Relaxed structures from a DFT study of interstitial H near the interface of amorphous HfO2 on amorphous In3GaZn2O8

They can include metastable forms and reference structures, such as a clean host or a free molecule. Learned potentials proposed many of the starting structures, and made any amorphous part.

A periodic cell (Ga20HHf80In60O320Zn40, net moment 1 μB), relaxed in HSE06:
521
Lattice="11 11 0 -11 11 0 0 0 26.6804" pbc="T T T"
In 1.668 9.245 0.213
O 4.307 5.75 0.307
O 4.316 16.756 0.327
In 1.695 20.235 0.295
O -5.953 11.018 0.527
O 4.987 11.032 0.523
O -7.548 8.271 0.704
O 3.437 8.28 0.685
Ga 0.811 15.052 0.729
Ga 0.79 4.089 0.771
O -0.53 5.398 0.917
In -1.382 12.799 0.927
O -0.514 16.37 0.891
In -1.397 1.823 0.959
O 0.385 7.776 1.076
Zn -5.937 12.881 1.123
Zn 5.043 12.891 1.103
O 0.398 18.757 1.113
O -3.996 5.294 1.444
Zn 6.882 7.403 1.417
O 7.415 9.656 1.45
O -3.995 16.307 1.42
Zn -4.117 7.375 1.461
O -2.167 7.361 1.547
O -3.578 9.697 1.478
O -2.16 18.344 1.538
In -1.413 9.405 1.775
In -1.412 20.384 1.794
O 0.563 2.586 1.903
In 4.802 9.517 1.946
O 0.67 10.207 1.862
In 1.88 11.935 1.922
O 0.568 13.564 1.875
O 0.668 21.199 1.901
O 1.907 5.066 1.983
In -6.166 9.504 1.954
In -9.145 11.939 1.982
O 1.919 16.04 1.952
In 3.633 6.517 2.087
In 3.646 17.507 2.109
Zn 7.19 11.391 2.302
In -2.123 16.269 2.337
In -2.123 5.273 2.359
Ga 0.706 6.476 2.392
Zn -3.797 11.403 2.375
O -7.464 13.144 2.432
O 3.536 13.152 2.424
Ga 0.721 17.436 2.398
O -1.778 11.421 2.473
O 9.208 11.401 2.478
O -4.572 13.283 2.524
O 6.426 13.276 2.504
Zn -5.068 15.136 2.466
Zn 5.931 15.125 2.497
O 5.348 7.627 2.732
O -1.85 3.208 2.771
O -5.648 7.617 2.774
O -1.844 14.212 2.759
O -7.915 10.391 2.917
O 3.079 10.414 2.918
O 2.096 7.376 3.241
Zn 3.007 3.814 3.278
Zn 3 14.807 3.279
O 2.101 18.341 3.262
O 4.581 5.041 3.439
O 5.741 10.693 3.535
O 4.578 16.03 3.463
O -5.265 10.687 3.561
O -0.529 16.961 3.644
O -0.53 5.992 3.652
In 1.496 9.26 3.689
In 1.508 20.231 3.711
Zn -6.817 11.833 3.845
Zn 4.192 11.846 3.835
O -0.769 9.106 3.87
O -0.767 20.085 3.883
In -0.018 3.348 4.003
Zn 7.75 13.428 3.967
Zn -3.235 13.459 3.976
In -0.025 14.357 3.992
O -3.128 5.629 4.242
O -3.13 16.623 4.231
O 0.648 1.269 4.287
O 0.639 12.289 4.296
In -1.081 11.124 4.52
In 9.919 11.108 4.518
In -5.264 6.584 4.68
In 5.733 6.586 4.655
In -1.791 7.401 4.675
In -1.795 18.381 4.672
O 1.831 3.97 4.769
O 1.821 14.983 4.763
O -3.751 8.098 4.88
O 7.245 8.098 4.854
O -3.021 11.679 4.934
O 7.983 11.671 4.94
In -4.4 9.934 5.34
In 6.602 9.935 5.321
O -7.558 12.308 5.506
O 3.45 12.326 5.495
O -1.212 3.679 5.646
O -1.222 14.681 5.639
O 3.801 6.905 5.67
O 1.82 9.291 5.741
O -3.954 14.101 5.686
O 7.052 14.096 5.678
O 3.804 17.903 5.689
O -9.18 9.278 5.759
Ga -2.923 4.656 5.853
Ga -2.93 15.663 5.854
In 2.579 5.255 6.216
In 1.505 12.135 6.241
In 2.58 16.252 6.219
O -6.288 9.705 6.347
O 4.711 9.71 6.322
In -9.5 12.126 6.251
O -4.701 16.523 6.349
O -4.697 5.51 6.361
Ga -7.673 8.461 6.535
Ga 3.324 8.466 6.512
O -0.369 11.027 6.526
O 10.627 11.026 6.528
O -1.118 7.919 6.556
O -1.128 18.913 6.553
Ga -6.77 11.406 6.916
Ga 4.234 11.411 6.898
In -3.397 12.431 6.949
In 7.608 12.425 6.944
Zn -5.511 14.6 6.872
Zn 5.492 14.596 6.871
Zn 0.296 9.168 6.974
Zn 0.283 20.163 6.979
O -3.581 10.368 7.215
O 7.413 10.361 7.208
O -5.458 12.574 7.403
O 5.548 12.572 7.4
O 3.814 4.255 7.496
O -2.201 5.303 7.459
O 1.005 5.501 7.489
O 3.814 15.248 7.495
O -2.206 16.302 7.46
O 1.005 16.503 7.492
In -0.442 3.964 7.666
In -0.443 14.964 7.657
O 0.828 2.24 7.929
Ga -1.854 7.034 7.946
O -8.289 11.292 7.924
O 2.718 11.295 7.909
O 0.833 13.245 7.92
Ga -1.862 18.032 7.946
O -1.944 2.302 8.078
O -1.94 13.306 8.074
Zn -4.621 6.046 8.178
Zn -4.645 17.058 8.166
O 2.816 8.104 8.256
O 2.82 19.1 8.276
In -0.708 11.572 8.56
In 10.286 11.572 8.57
O -3.463 7.548 8.752
O 7.529 7.549 8.751
O -4.679 15.088 8.812
O 6.327 15.08 8.815
O 0.47 9.758 8.868
O 0.463 20.759 8.87
Zn 1.469 6.714 8.973
Zn 1.466 17.714 8.98
In -3.98 9.653 9.092
In 7.02 9.657 9.091
O -0.593 7.01 9.296
Zn 2.135 12.927 9.345
O -0.598 18.015 9.293
Zn -5.594 12.32 9.411
Zn 5.408 12.314 9.403
Zn -8.869 12.921 9.353
In 4.295 4.465 9.535
In -8.401 9.787 9.529
In 2.614 9.79 9.516
In 4.3 15.467 9.531
O -6.009 10.387 9.59
O 4.996 10.382 9.593
O -1.972 10.033 9.74
O 9.026 10.035 9.746
O 7.272 12.249 9.744
O -3.728 12.257 9.732
In -2.992 14.358 9.745
In -2.992 3.347 9.754
O -0.977 4.228 9.799
O -5.728 6.414 9.837
O 5.258 6.423 9.827
O -0.973 15.233 9.792
O -7.025 13.456 9.9
O 3.984 13.459 9.893
O 2.654 5.648 10.256
Ga -0.499 8.793 10.257
O 2.663 16.656 10.259
Ga -0.505 19.793 10.264
O -0.591 1.19 10.527
O -0.58 12.19 10.513
O 1.328 8.024 10.717
O 2.319 11.445 10.738
O 1.316 19.029 10.721
Ga -1.205 5.896 10.783
O -8.689 11.441 10.759
Ga -1.202 16.9 10.78
In -3.997 7.048 10.996
In 6.997 7.049 10.978
In 3.764 7.193 11.11
In 3.783 18.191 11.113
O 1.642 2.955 11.205
O -2.997 5.261 11.179
O -4.378 9.061 11.158
O 6.64 9.069 11.168
In -2.484 11.579 11.236
O 1.652 13.962 11.191
O -2.994 16.266 11.169
O -1.838 7.655 11.329
In 8.505 11.57 11.255
O -1.84 18.656 11.333
Ga -5.855 10.124 11.538
Ga 5.156 10.124 11.548
In -0.397 3.023 11.573
O -7.448 9.141 11.578
O 3.559 9.146 11.579
In -0.39 14.026 11.556
O -2.488 2.696 11.783
Zn -10.261 11.38 11.838
Zn 0.755 11.378 11.828
O -2.484 13.701 11.768
In -7.45 12.914 11.932
In 3.568 12.914 11.919
O 4.034 4.054 12.13
In 2.029 4.783 12.111
O -0.196 9.683 12.09
O 4.043 15.059 12.131
In 2.039 15.783 12.107
O -0.202 20.686 12.098
O -0.132 5.228 12.18
O -5.582 11.877 12.231
O 5.427 11.873 12.247
O -0.117 16.235 12.17
O 5.391 6.751 12.541
O -5.606 6.754 12.561
In 1.329 8.323 12.788
In 1.338 19.34 12.789
Zn -2.951 4.206 12.908
Zn -2.939 15.212 12.901
O -2.953 10.688 13.005
O 8.071 10.699 13.046
In -1.88 8.796 13.076
O -0.148 12.525 13.145
In -1.879 19.788 13.087
O -0.153 1.516 13.171
O 2.58 6.588 13.199
O 2.592 17.603 13.205
Ga 4.972 5.099 13.265
Ga 4.987 16.093 13.273
O -8.35 12.019 13.611
O 2.641 12.008 13.567
O 5.221 9.845 13.687
O -5.795 9.86 13.69
O -4.59 15.133 13.809
O 6.399 15.094 13.821
O -0.299 7.501 13.873
O -0.288 18.506 13.865
O 1.242 3.95 13.971
Zn 5.875 8.035 13.98
Zn -5.13 8.055 14.009
O 1.261 14.952 13.969
O -3.272 7.735 14.082
O 7.736 7.745 14.119
Hf -4.636 11.42 14.18
Hf 6.383 11.398 14.223
Zn 3.392 10.363 14.314
O -1.821 4.639 14.431
Hf -0.022 5.593 14.377
Zn -7.609 10.373 14.374
O -1.778 15.599 14.41
Hf -0.006 16.598 14.361
Hf 1.204 2.055 14.687
O -8.772 8.791 14.694
O 2.242 8.767 14.673
Zn -1.181 11.737 14.664
Zn 9.802 11.757 14.705
Hf 1.219 13.045 14.666
O 4.322 5.299 15.009
O 4.339 16.308 15.017
O 5.238 12.918 15.121
O -5.77 12.952 15.087
O -2.903 11.466 15.342
Hf 3.167 17.996 15.32
Hf 3.142 6.99 15.352
O 0.514 10.95 15.372
O -10.471 11.001 15.435
O 8.103 11.45 15.417
Zn -2.724 6.668 15.52
Zn -2.703 17.726 15.591
O -0.553 2.47 15.664
O -6.11 8.017 15.708
O 4.907 7.964 15.687
O -0.528 13.433 15.653
O 1.488 5.922 15.835
Hf -5.162 14.93 15.769
Hf 5.828 14.88 15.784
O 1.509 16.959 15.828
O 5.884 10.744 16.192
O -5.111 10.792 16.194
O 2.488 13.373 16.221
O -0.976 16.958 16.241
O -0.991 5.963 16.271
O 3.146 10.711 16.279
O -8.517 13.374 16.251
Hf -1.744 3.882 16.446
O -4.029 5.435 16.393
O -7.812 10.685 16.372
O -3.49 13.833 16.354
O 7.494 13.807 16.415
Hf -1.705 14.861 16.415
O -4.059 16.478 16.412
Hf 1.399 9.739 16.64
Hf -9.62 9.747 16.672
Hf -6.638 12.257 16.819
Hf 4.365 12.188 16.853
O -3.378 7.957 17.018
O 7.674 7.941 17.09
Hf 5.839 8.917 17.208
O 2.512 7.824 17.296
Hf -5.183 8.988 17.268
Hf -3.185 11.937 17.25
Hf 7.821 11.914 17.346
O 2.538 18.844 17.312
O -0.179 8.296 17.362
O -6.313 14.421 17.363
O 4.635 14.421 17.358
O -0.174 19.294 17.383
O 0.146 4.121 17.61
O -1.493 10.702 17.615
O 0.2 15.146 17.57
Hf 0.628 17.395 17.638
Hf 0.649 6.4 17.654
O 9.529 10.685 17.691
Hf 2.019 3.308 17.934
Hf 2.105 14.349 17.886
O -2.355 4.653 18.234
Hf -1.962 8.793 18.204
O -1.715 13.121 18.177
O -2.318 15.686 18.189
O -1.739 2.065 18.288
Hf -3.918 6.018 18.349
O -5.023 12.3 18.284
O 5.961 12.271 18.323
O -5.69 7.352 18.403
O 1.305 10.687 18.442
Hf -3.894 17.015 18.38
Hf -1.927 19.819 18.372
O 5.335 7.372 18.453
O 4.514 9.886 18.524
O 7.253 10.033 18.533
O -3.727 10.068 18.477
O -9.607 10.618 18.512
O 2.182 5.189 18.715
O -7.601 12.882 18.695
O 3.385 12.873 18.67
O 2.211 16.239 18.702
O -6.346 9.815 18.805
O 0.909 2.114 19.093
Hf -0.465 11.648 19.13
O 0.938 13.173 19.069
Hf -7.486 8.065 19.213
Hf -0.442 0.543 19.256
O 6.01 15.802 19.349
Hf -0.935 3.664 19.448
Hf 3.615 8.149 19.379
Hf -5.763 13.966 19.437
Hf -0.902 14.719 19.41
O -4.885 15.715 19.4
O -0.316 5.881 19.516
O -2.631 7.228 19.458
Hf 5.259 13.986 19.458
O -0.304 16.877 19.512
O -2.628 18.186 19.512
O 1.481 7.754 19.784
O 1.471 18.734 19.76
O -1.045 9.52 19.959
Hf 5.908 10.693 20.041
O -0.938 20.499 20.023
Hf -4.759 10.974 20.13
Hf -8.357 11.58 20.099
Hf 2.508 11.666 20.076
H -1.854 9.997 20.482
O -4.168 13.182 20.509
O 6.839 13.432 20.521
Hf 1.523 5.794 20.641
O 3.628 6.561 20.634
O -1.126 12.996 20.635
Hf 1.537 16.788 20.639
O 3.671 17.631 20.625
O -1.09 1.888 20.737
O -2.262 4.489 20.746
O 4.523 12.035 20.718
O -2.285 15.48 20.711
O -8.018 9.593 20.77
O 2.712 9.719 20.757
O -6.42 12.041 20.76
O 5.067 9.035 20.907
O 0.611 11.18 20.938
O 0.525 3.984 21.013
O -2.929 10.693 20.971
O -10.21 11.127 21.006
O 0.521 15.01 21.015
Hf -1.718 6.354 21.145
O -6.636 14.694 21.148
O 4.276 14.69 21.127
Hf 0.7 9.08 21.25
Hf -1.685 17.329 21.163
Hf 0.774 20.057 21.239
O 7.331 10.626 21.39
O -5.135 9.664 21.726
O -8.647 12.943 21.651
O 2.291 12.904 21.693
O 0.086 6.98 21.887
Hf -3.533 14.444 21.933
O 0.126 17.984 21.891
Hf 7.482 14.49 22.014
Hf 0.402 2.142 22.078
O -3.009 7.604 22.099
Hf 0.315 13.134 22.052
O -2.942 18.606 22.092
Hf 4.41 5.519 22.224
Hf 4.387 16.504 22.208
O -4.604 5.192 22.396
O -4.57 16.184 22.387
O 2.262 5.66 22.524
O 2.279 16.66 22.518
Hf 3.894 9.147 22.593
Hf -3.13 9.533 22.613
Hf -6.973 9.207 22.674
O -0.948 9.383 22.713
Hf 8.239 9.518 22.663
Hf -6.871 13.19 22.681
Hf 4.145 13.15 22.651
O 1.928 8.584 22.832
O 2.018 19.577 22.843
O -0.74 20.403 22.798
O -2.153 5.364 23.063
O 4.211 11.033 23.106
O -2.114 16.376 23.055
O -6.183 7.351 23.233
O -6.998 11.133 23.189
O -4.828 13.335 23.204
O -2.168 13.637 23.235
O -2.145 2.624 23.299
O 4.79 7.374 23.251
O 6.171 13.349 23.251
O 4.035 4.088 23.619
O 4.03 15.055 23.621
O 0.633 0.691 23.728
O 0.533 11.651 23.657
O 0.404 3.254 23.805
Hf -3.759 6.567 23.811
Hf 1.325 6.859 23.836
O 0.385 14.228 23.782
Hf -3.719 17.575 23.799
Hf 1.368 17.893 23.827
O -2.515 10.902 24.159
O 8.627 10.909 24.239
O -3.837 8.594 24.328
O 7.307 8.631 24.254
O 3.172 12.804 24.521
Hf -1.294 15.223 24.541
Hf -1.325 4.221 24.564
Hf -0.612 10.213 24.577
O -7.786 12.955 24.644
Hf -3.504 12.71 24.667
Hf 7.515 12.692 24.676
Hf -0.472 21.26 24.694
O -7.157 9.221 24.827
O 3.736 9.2 24.828
O -0.077 5.899 24.911
O -4.924 11.219 24.92
O 6.127 11.17 24.937
O -0.051 16.912 24.895
O -5.25 5.804 25.022
O 5.764 5.817 24.993
O 2.793 6.309 25.031
O 2.825 17.321 25.034
O 0.52 8.504 25.189
Hf 1.121 12.854 25.229
O 0.608 19.517 25.24
Hf 1.136 1.939 25.28
Hf 4.111 11.116 25.259
Hf -6.923 11.174 25.298
O -3.002 3.497 25.493
O -2.586 6.194 25.468
O -2.985 14.52 25.455
O -2.565 17.222 25.459
Hf 3.82 4.298 25.597
Hf -6.493 7.391 25.608
Hf 4.475 7.382 25.587
Hf 3.816 15.335 25.591
Hf -3.77 9.908 26.096
Hf 7.304 9.879 26.061
O -0.221 11.533 26.107
O -0.175 0.59 26.188
O -0.443 3.132 26.203
O -1.773 9.144 26.166
O -0.431 14.097 26.175
O 2.124 14.495 26.233
O -1.69 20.145 26.201
O 2.11 3.553 26.293
Zn -4.283 4.657 26.333
Hf -1.009 7.121 26.346
Zn -4.266 15.681 26.305
O -5.738 14.169 26.388
O 5.229 14.165 26.365
Hf -0.967 18.102 26.355
O 6.031 8.304 26.531
O -8.651 11.295 26.513
O 2.331 11.296 26.467
O -4.999 8.313 26.646
O -3.067 11.962 26.583
O 7.937 11.95 26.618
